Relaxed structures: Ia-3 Lu2O3(110) on R-3 Ba2BiSbO6(11-20)

2 cells of Lu2O3(110) on 3 of Ba2BiSbO6(11-20), with [001] along [1-100]; the film is strained by +2.6% and +1.3% in the plane and −1.6% along its normal. The learned potential PET-MAD placed the film on the substrate, for up to three pairs of terminations. DFT then relaxed up to 6 Å on each side of the interface, with the rest of the substrate held and the rest of the film rigid, and the same atoms of each slab alone.

The interface (36 Ba, 18 Bi, 80 Lu, 228 O and 18 Sb atoms), relaxed in r2SCAN+rVV10:
380
Lattice="-6.1179 8.5416 0 -11.9255 -8.5416 0 0 0 50.4" pbc="T T F"
O -11.245 -4.245 7.454
O -13.703 -0.028 7.494
O -7.689 -0.028 7.494
O -1.674 -0.028 7.494
O -11.348 4.296 7.454
O -5.334 4.296 7.454
Bi -9.411 -4.252 8.329
Bi -9.514 4.289 8.329
Bi -3.5 4.289 8.329
Ba -12.284 -6.382 8.427
Ba -12.387 2.16 8.427
Ba -6.373 2.16 8.427
Ba -12.33 -2.156 8.503
Ba -6.315 -2.156 8.503
Ba -6.419 6.386 8.503
O -9.184 -6.535 8.635
O -9.287 2.007 8.635
O -3.272 2.007 8.635
Sb -15.146 0.021 8.723
Sb -9.132 0.021 8.723
Sb -3.117 0.021 8.723
O -15.298 -1.969 8.787
O -9.284 -1.969 8.787
O -3.269 -1.969 8.787
O -17.016 0.048 9.303
O -11.002 0.048 9.303
O -4.987 0.048 9.303
O -13.245 -4.409 10.032
O -7.231 -4.409 10.032
O -7.334 4.133 10.032
O -10.333 -4.32 10.311
O -10.436 4.222 10.311
O -4.422 4.222 10.311
O -14.134 0.083 10.39
O -8.119 0.083 10.39
O -2.105 0.083 10.39
O -12.002 -2.246 11.314
O -5.987 -2.246 11.314
O -6.091 6.296 11.314
Ba -8.95 -6.238 11.543
Sb -11.987 -4.237 11.511
Sb -5.973 -4.237 11.511
Ba -9.053 2.303 11.543
Ba -3.039 2.303 11.543
Sb -6.076 4.305 11.511
Ba -15.048 -2.212 11.565
Ba -9.033 -2.212 11.565
Bi -12.071 0.004 11.557
Bi -6.057 0.004 11.557
Bi -0.042 0.004 11.557
Ba -9.137 6.33 11.565
O -11.915 -6.216 11.774
O -12.019 2.326 11.774
O -6.004 2.326 11.774
O -13.524 -4.083 12.789
O -7.51 -4.083 12.789
O -7.614 4.459 12.789
O -16.293 -0.217 13.035
O -10.279 -0.217 13.035
O -4.264 -0.217 13.035
O -10.72 -4.054 13.077
O -10.823 4.488 13.077
O -4.809 4.488 13.077
O -13.489 -0.188 13.322
O -7.474 -0.188 13.322
O -1.46 -0.188 13.322
O -15.04 1.977 14.285
O -9.025 1.977 14.285
O -3.011 1.977 14.285
Ba -11.96 -6.413 14.572
Bi -8.97 -4.271 14.572
Ba -11.994 -2.129 14.572
Ba -5.979 -2.129 14.572
Sb -15.036 0 14.572
Sb -9.022 0 14.572
Sb -3.007 0 14.572
Ba -12.064 2.129 14.572
Ba -6.05 2.129 14.572
Bi -9.073 4.271 14.572
Bi -3.059 4.271 14.572
Ba -6.083 6.413 14.572
O -15.033 -1.977 14.86
O -9.018 -1.977 14.86
O -3.004 -1.977 14.86
O -16.584 0.188 15.822
O -10.569 0.188 15.822
O -4.555 0.188 15.822
O -13.234 -4.488 16.068
O -7.22 -4.488 16.068
O -13.779 0.217 16.11
O -7.765 0.217 16.11
O -1.75 0.217 16.11
O -7.323 4.054 16.068
O -10.43 -4.459 16.355
O -10.533 4.083 16.355
O -4.519 4.083 16.355
O -11.981 -2.294 17.318
O -5.966 -2.294 17.318
O -6.07 6.248 17.318
Ba -8.935 -6.4 17.605
Sb -11.977 -4.271 17.605
Sb -5.963 -4.271 17.605
Ba -15.02 -2.142 17.605
Ba -9.005 -2.142 17.605
Ba -2.991 -2.142 17.605
Bi -12.029 0 17.605
Bi -6.014 0 17.605
Bi 0 0 17.605
Ba -9.038 2.142 17.605
Ba -3.024 2.142 17.605
Sb -6.066 4.271 17.605
O -11.974 -6.248 17.893
O -12.077 2.294 17.893
O -6.063 2.294 17.893
O -13.524 -4.083 18.855
O -7.51 -4.083 18.855
O -7.614 4.459 18.855
O -10.72 -4.054 19.143
O -16.293 -0.217 19.101
O -10.279 -0.217 19.101
O -4.264 -0.217 19.101
O -10.823 4.488 19.143
O -4.809 4.488 19.143
O -13.489 -0.188 19.388
O -7.474 -0.188 19.388
O -1.46 -0.188 19.388
O -9.002 1.998 20.333
O -15.027 1.949 20.358
O -3.104 1.933 20.396
Ba -5.92 1.858 20.543
Bi -9.026 4.349 20.475
Ba -6.068 6.497 20.538
Ba -11.965 -6.568 20.582
Bi -14.933 -4.259 20.605
Sb -9.036 0.009 20.637
Bi -9.041 -4.301 20.681
Ba -6.017 -2.07 20.687
O -2.912 -2.07 20.712
Ba -11.955 -1.975 20.736
Sb -15.03 -0.051 20.668
Sb -2.986 -0.056 20.685
O -14.981 -2.042 20.772
Ba -12.197 2.1 20.829
O -9.14 -1.991 20.916
O -6.938 4.054 21.651
O -4.582 -0.108 21.857
O -16.698 0.064 21.902
O -13.079 -4.512 21.993
O -10.511 0.3 22.005
O -13.744 0.067 22.13
O -7.694 0.139 22.078
O -1.635 0.23 22.073
O -10.432 -5.061 22.247
O -6.435 -3.996 22.296
O -4.054 4.602 22.8
Ba -8.616 2.329 23.12
Sb -5.864 4.279 23.236
O -6.444 6.175 23.197
O -5.513 2.335 23.256
Sb -11.817 -4.513 23.516
O -11.379 -2.651 23.475
Ba -14.191 -2.213 23.715
Ba -9.001 -1.612 23.712
Ba -2.836 2.17 23.659
O -12.572 2.35 23.676
Bi -6.008 8.163 23.768
Ba -15.135 1.641 23.884
Bi -5.662 0.144 23.955
Sb -6.431 -4.196 24.26
O -8.436 -4.244 24.38
O -6.342 -2.165 24.413
Bi -11.566 0.721 24.431
O -11.527 -6.227 24.459
O -16.1 -0.899 24.551
O -3.708 -0.066 24.632
O -10.644 3.941 24.624
Ba -9.181 6.002 24.566
O -13.325 -4.416 24.727
O -7.073 4.029 24.678
O -9.605 1.083 24.942
O -5.978 0.408 26.261
O -6.791 -4.001 26.37
Lu -9.209 -3.871 26.393
O -14.916 0.735 26.412
O -11.834 1.725 26.398
O -2.714 2.018 26.384
Lu -12.648 -5.683 26.47
Lu -9.832 2.761 26.528
O -4.281 4.883 26.502
O -8.808 -1.857 26.634
Lu -6.568 -1.714 26.633
Lu -15.874 -1.513 26.584
Lu -6.439 4.823 26.557
O -6.21 6.915 26.645
O -11.262 -4.027 26.749
O -13.744 -1.878 26.693
O -4.503 -1.923 26.761
Lu -3.763 0.17 26.811
O -8.579 4.529 26.774
Lu -13.024 0.075 27.073
O -11.699 -7.04 27.886
O -8.768 1.461 27.889
Lu -3.735 3.364 27.913
O -8.848 -5.035 28.088
Lu -12.765 3.232 28.089
O -6.041 3.453 28.079
Lu -12.484 -2.905 28.159
O -11.465 -0.942 28.224
O -2.473 -0.913 28.24
Lu -6.581 1.339 28.232
O -13.523 -4.843 28.306
Lu -15.672 1.409 28.29
Lu -9.587 5.636 28.301
Lu -9.316 -0.645 28.427
O -10.648 3.555 28.362
Lu -6.476 7.976 28.504
O -7.051 -0.787 28.554
O -16.141 -0.708 28.573
O -4.388 1.252 28.565
O -13.431 1.233 28.749
Lu -12.296 -5.924 29.808
Lu -9.338 2.548 29.834
O -6.989 -4.157 29.875
O -13.566 -1.839 29.882
O -4.557 -1.847 29.926
O -4.095 4.374 29.867
O -11.455 -3.826 29.987
O -8.534 4.667 30.023
Lu -9.303 -4.24 30.083
O -8.988 -2.081 30.111
Lu -12.298 -0.052 30.124
Lu -3.33 -0.005 30.071
Lu -6.365 4.264 30.081
O -6.101 6.45 30.107
O -10.182 -6.33 30.246
O -10.156 0.549 30.211
O -1.18 0.599 30.234
O -7.221 2.137 30.21
Lu -15.725 -2.004 30.273
Lu -6.709 -1.995 30.309
O -13.203 1.349 31.521
O -4.181 1.349 31.521
O -13.294 -5.276 31.599
Lu -12.716 -3.056 31.604
O -10.39 3.265 31.599
Lu -9.812 5.486 31.604
O -16.321 -0.448 31.746
O -7.299 -0.448 31.746
Lu -9.518 -0.784 31.836
Lu -12.577 3.483 31.836
Lu -3.556 3.483 31.836
Lu -6.614 7.758 31.836
O -11.738 -1.127 31.929
O -2.716 -1.127 31.929
O -8.647 -4.837 32.074
Lu -15.344 1.483 32.07
Lu -6.322 1.483 32.07
O -5.743 3.705 32.074
O -14.861 -2.924 32.153
O -5.839 -2.924 32.153
O -8.854 -2.15 33.442
Lu -12.337 0.421 33.387
Lu -3.315 0.421 33.387
O -5.951 6.391 33.442
O -11.816 -3.727 33.454
O -10.046 0.524 33.547
O -1.024 0.524 33.547
O -8.912 4.814 33.454
Lu -12.659 -5.857 33.617
Lu -15.731 -1.571 33.62
Lu -6.709 -1.571 33.62
Lu -9.755 2.685 33.617
O -10.508 -6.281 33.685
O -7.604 2.26 33.685
Lu -9.687 -4.13 33.846
O -14.492 0.271 33.794
O -5.47 0.271 33.794
O -12.033 2.568 33.784
O -3.011 2.568 33.784
Lu -6.784 4.412 33.846
O -14.711 -2.83 35.081
O -5.69 -2.83 35.081
Lu -9.716 -0.936 35.168
O -11.989 -0.768 35.167
O -2.967 -0.768 35.167
Lu -6.812 7.605 35.168
O -8.414 -5.188 35.306
O -5.51 3.354 35.306
Lu -12.499 -2.919 35.4
Lu -15.558 1.35 35.399
Lu -6.536 1.35 35.399
Lu -9.595 5.623 35.4
O -16.586 -0.658 35.494
O -7.564 -0.658 35.494
O -13.009 -5.068 35.633
O -10.106 3.473 35.633
Lu -12.377 3.639 35.63
Lu -3.356 3.639 35.63
O -10.287 -3.011 35.719
O -7.383 5.531 35.719
O -10.508 -6.112 37.006
Lu -15.311 -1.711 36.953
Lu -6.29 -1.711 36.953
O -10.066 0.131 37.017
O -1.044 0.131 37.017
O -7.605 2.429 37.006
O -14.495 0.437 37.114
O -5.473 0.436 37.114
Lu -9.268 -4.271 37.179
Lu -12.342 0.015 37.184
Lu -3.321 0.015 37.184
Lu -6.364 4.27 37.179
O -13.183 -2.115 37.347
O -4.161 -2.115 37.347
O -12.052 2.178 37.252
O -3.031 2.178 37.252
Lu -12.663 -6.263 37.41
O -7.124 -3.689 37.356
Lu -9.76 2.278 37.41
O -4.221 4.853 37.356
O -10.154 -2.922 38.641
O -7.25 5.62 38.641
O -16.334 -1.003 38.734
O -7.312 -1.003 38.734
Lu -15.774 1.204 38.753
Lu -6.752 1.204 38.753
O -13.255 -4.722 38.9
O -10.351 3.82 38.9
Lu -9.517 -0.777 38.956
Lu -12.566 3.478 38.976
Lu -3.544 3.478 38.976
Lu -6.613 7.764 38.956
O -8.677 -5.396 39.052
O -5.773 3.146 39.052
Lu -12.266 -2.776 39.182
O -11.715 -0.559 39.241
O -2.693 -0.559 39.241
Lu -9.363 5.765 39.182
O -11.814 -7.18 39.318
O -8.91 1.362 39.318
Lu -9.239 -3.892 40.567
O -14.829 0.505 40.589
O -5.808 0.505 40.589
O -11.909 2.123 40.645
O -2.888 2.123 40.645
Lu -6.336 4.65 40.567
O -6.992 -3.76 40.657
O -4.089 4.782 40.657
Lu -15.697 -1.608 40.802
Lu -6.675 -1.608 40.802
Lu -12.683 -5.828 40.911
O -13.513 -1.996 40.898
O -4.491 -1.996 40.898
O -8.958 -1.695 40.886
Lu -9.779 2.714 40.911
O -6.054 6.846 40.886
O -11.431 -3.975 40.968
O -8.527 4.566 40.968
Lu -12.652 0.111 41.207
Lu -3.631 0.111 41.207
O -11.66 -7.157 42.234
O -8.756 1.385 42.234
O -8.905 -5.116 42.255
Lu -12.808 3.237 42.281
Lu -3.786 3.237 42.281
O -6.002 3.426 42.255
Lu -12.475 -2.942 42.424
Lu -15.49 1.302 42.445
Lu -6.468 1.302 42.445
Lu -9.571 5.599 42.424
O -13.697 -4.64 42.62
O -11.349 -1.094 42.587
O -2.327 -1.094 42.587
Lu -9.23 -0.581 42.607
O -10.794 3.902 42.62
Lu -6.326 7.961 42.607
O -16.135 -0.829 42.77
O -7.113 -0.829 42.77
O -13.392 1.28 42.856
O -4.371 1.28 42.856

The strained slab of Ia-3 Lu2O3(110) alone (80 Lu and 120 O atoms), relaxed in r2SCAN+rVV10:
200
Lattice="-6.1179 8.5416 0 -11.9255 -8.5416 0 0 0 30.24" pbc="T T F"
O -14.979 0.509 6.918
O -5.958 0.509 6.918
Lu -9.253 -3.699 7.028
O -7.113 -3.702 7.047
O -11.736 1.972 6.964
O -2.715 1.972 6.964
Lu -6.349 4.843 7.028
O -4.21 4.84 7.047
Lu -12.709 -5.781 7.211
O -11.383 -4.09 7.153
Lu -15.709 -1.533 7.213
Lu -6.687 -1.533 7.213
Lu -9.805 2.761 7.211
O -8.479 4.451 7.153
O -13.653 -1.858 7.332
O -4.631 -1.858 7.332
O -8.955 -1.704 7.281
O -6.051 6.838 7.281
Lu -12.886 0.192 7.368
Lu -3.864 0.192 7.368
O -11.682 -7.066 8.451
O -8.778 1.476 8.451
Lu -12.766 3.352 8.48
Lu -3.744 3.352 8.48
O -8.939 -5.019 8.606
O -6.035 3.523 8.606
Lu -12.454 -2.856 8.713
O -11.48 -0.884 8.746
O -2.458 -0.884 8.746
Lu -9.551 5.685 8.713
Lu -15.588 1.374 8.783
Lu -6.566 1.374 8.783
O -13.501 -4.884 8.891
O -10.597 3.658 8.891
O -16.095 -0.741 9.138
O -7.073 -0.741 9.138
Lu -9.351 -0.602 9.057
O -13.402 1.246 9.131
O -4.381 1.246 9.131
Lu -6.447 7.939 9.057
Lu -12.237 -5.945 10.409
O -6.986 -4.168 10.412
O -13.548 -1.859 10.437
O -4.526 -1.859 10.437
Lu -9.334 2.597 10.409
O -4.083 4.374 10.412
O -11.428 -3.844 10.538
O -8.524 4.698 10.538
Lu -9.273 -4.252 10.626
Lu -12.334 -0.02 10.611
Lu -3.312 -0.02 10.611
Lu -6.369 4.289 10.626
O -8.988 -2.085 10.671
O -6.084 6.457 10.671
O -10.137 -6.365 10.772
Lu -15.706 -2.011 10.837
Lu -6.685 -2.011 10.837
O -10.18 0.59 10.782
O -1.158 0.59 10.782
O -7.233 2.176 10.772
O -13.284 -5.272 12.14
Lu -12.706 -3.051 12.145
O -13.193 1.354 12.062
O -4.172 1.354 12.062
O -10.381 3.27 12.14
Lu -9.802 5.49 12.145
O -16.311 -0.443 12.287
O -7.29 -0.443 12.287
Lu -9.508 -0.779 12.377
Lu -12.568 3.488 12.376
Lu -3.546 3.488 12.376
Lu -6.604 7.762 12.377
O -11.728 -1.122 12.469
O -2.706 -1.122 12.469
O -8.637 -4.832 12.615
Lu -15.334 1.488 12.61
Lu -6.312 1.488 12.61
O -5.734 3.709 12.615
O -14.851 -2.919 12.693
O -5.829 -2.919 12.693
Lu -12.327 0.426 13.928
Lu -3.305 0.426 13.928
O -11.806 -3.722 13.994
O -8.845 -2.146 13.983
O -8.902 4.819 13.994
O -5.941 6.396 13.983
O -10.036 0.529 14.088
O -1.015 0.529 14.088
O -10.498 -6.277 14.226
Lu -12.649 -5.852 14.157
Lu -15.721 -1.566 14.161
Lu -6.7 -1.566 14.161
O -7.594 2.265 14.226
Lu -9.745 2.69 14.157
O -14.482 0.275 14.334
O -5.46 0.275 14.334
O -12.023 2.572 14.325
O -3.001 2.572 14.325
Lu -9.678 -4.125 14.387
Lu -6.774 4.417 14.387
O -14.701 -2.825 15.621
O -5.68 -2.825 15.621
Lu -9.706 -0.932 15.708
O -11.979 -0.764 15.708
O -2.957 -0.764 15.708
Lu -6.802 7.61 15.708
O -8.404 -5.183 15.846
O -5.5 3.359 15.846
Lu -12.489 -2.914 15.941
Lu -15.548 1.354 15.94
Lu -6.527 1.354 15.94
Lu -9.585 5.628 15.941
O -16.576 -0.653 16.035
O -7.554 -0.653 16.035
O -13 -5.064 16.174
O -10.096 3.478 16.174
Lu -12.368 3.644 16.171
Lu -3.346 3.644 16.171
O -10.277 -3.006 16.259
O -7.374 5.536 16.259
O -10.498 -6.108 17.546
Lu -15.301 -1.706 17.494
Lu -6.28 -1.706 17.494
O -7.595 2.434 17.546
O -10.056 0.136 17.557
O -1.034 0.136 17.557
Lu -9.258 -4.267 17.72
Lu -12.333 0.02 17.725
Lu -3.311 0.02 17.725
O -14.485 0.441 17.655
O -5.464 0.441 17.655
Lu -6.354 4.275 17.72
O -12.043 2.183 17.793
O -3.021 2.183 17.793
O -7.115 -3.684 17.897
O -13.173 -2.11 17.887
O -4.152 -2.11 17.887
O -4.211 4.857 17.897
Lu -12.654 -6.259 17.95
Lu -9.75 2.283 17.95
O -10.144 -2.917 19.182
O -7.241 5.625 19.182
O -16.324 -0.998 19.274
O -7.302 -0.998 19.274
Lu -15.764 1.209 19.294
Lu -6.742 1.209 19.294
O -13.245 -4.717 19.441
O -10.342 3.824 19.441
Lu -9.507 -0.773 19.497
Lu -12.556 3.483 19.517
Lu -3.534 3.483 19.517
Lu -6.603 7.769 19.497
O -8.667 -5.391 19.593
O -5.763 3.15 19.593
Lu -12.257 -2.772 19.723
Lu -9.353 5.77 19.723
O -11.705 -0.554 19.781
O -2.683 -0.554 19.781
O -11.804 -7.175 19.859
O -8.9 1.367 19.859
Lu -9.23 -3.887 21.108
O -14.819 0.51 21.129
O -5.798 0.51 21.129
Lu -6.326 4.654 21.108
O -6.983 -3.755 21.197
O -11.9 2.127 21.186
O -2.878 2.127 21.186
O -4.079 4.787 21.197
Lu -15.687 -1.604 21.343
Lu -6.665 -1.604 21.343
O -13.503 -1.991 21.438
O -4.481 -1.991 21.438
O -8.948 -1.69 21.426
O -6.045 6.851 21.426
Lu -12.673 -5.823 21.452
O -11.421 -3.971 21.509
Lu -9.769 2.719 21.452
O -8.517 4.571 21.509
Lu -12.643 0.116 21.747
Lu -3.621 0.116 21.747
O -11.65 -7.152 22.775
O -8.896 -5.111 22.796
O -8.746 1.39 22.775
Lu -12.798 3.242 22.822
Lu -3.776 3.242 22.822
O -5.992 3.431 22.796
Lu -12.465 -2.938 22.964
Lu -15.48 1.307 22.985
Lu -6.458 1.307 22.985
Lu -9.562 5.604 22.964
O -11.339 -1.089 23.128
O -2.317 -1.089 23.128
Lu -9.22 -0.576 23.147
Lu -6.316 7.965 23.147
O -13.688 -4.635 23.161
O -10.784 3.907 23.161
O -16.125 -0.824 23.311
O -7.104 -0.824 23.311
O -13.383 1.285 23.397
O -4.361 1.285 23.397
